Relaxed point defects in In7MgSc6Te14 (R-3)

Each is one defect in a periodic cell, named by the atoms that it adds and removes. Nearby atoms may have rearranged, and its site needn't be the most stable one. Unless it was free, the lattice is the bulk crystal's, which may come from another functional.

One interstitial H atom (HIn14Mg2Sc12Te28), relaxed in r2SCAN+rVV10 with the lattice free:
57
Lattice="-5.5832 9.6117 0.013 5.6177 9.6316 -0.0232 -22.3279 12.7974 -15.3404" pbc="T T T"
In -19.952 19.561 -15.343
In -20.823 23.84 -15.348
Te -19.925 13.245 -13.183
Te -17.548 20.112 -13.196
Te -21.508 21.525 -13.166
Te -18.33 24.262 -13.192
Te -19.139 28.373 -13.185
Te -16.743 16.024 -13.125
Te -20.72 17.342 -13.141
Sc -17.538 13.697 -11.511
Sc -14.318 16.491 -11.525
Sc -18.353 17.85 -11.492
Mg -11.137 19.237 -11.525
Sc -15.132 20.589 -11.539
Sc -19.118 21.956 -11.524
Sc -15.923 24.692 -11.533
Te -15.133 14.182 -9.885
Te -11.928 16.903 -9.872
Te -15.93 18.297 -9.865
Te -12.762 21.078 -9.857
Te -16.727 22.413 -9.875
Te -13.521 25.169 -9.887
Te -14.324 10.076 -9.838
In -9.532 17.319 -7.732
In -13.584 18.786 -7.704
In -10.293 21.574 -7.734
In -11.948 10.52 -7.637
In -8.772 13.283 -7.59
In -12.719 14.662 -7.637
In -5.536 15.978 -7.631
Te -11.071 19.24 -5.817
Te -8.748 6.898 -5.462
Te -6.357 13.652 -5.456
Te -7.179 17.84 -5.511
Te -7.977 21.965 -5.507
Te -9.497 10.932 -5.444
Te -10.391 15.197 -5.429
Sc -3.237 10.055 -3.875
Sc -3.941 14.21 -3.864
Sc -6.363 7.668 -3.778
Sc -7.02 11.12 -3.775
Mg -11.146 12.832 -3.828
Sc -7.964 15.513 -3.848
Sc -4.801 18.315 -3.844
H -6.027 9.52 -3.306
Te -1.553 14.766 -2.251
Te -3.103 3.583 -2.224
Te -3.92 7.755 -2.164
Te -0.844 10.532 -2.24
Te -4.702 11.932 -2.163
Te -5.58 15.992 -2.195
Te -2.625 18.735 -1.992
In 0.862 15.043 -0.088
In -0.842 4.122 -0.021
In -1.539 8.275 -0.018
In -2.339 12.449 -0.046
In 0.023 19.229 -0.03
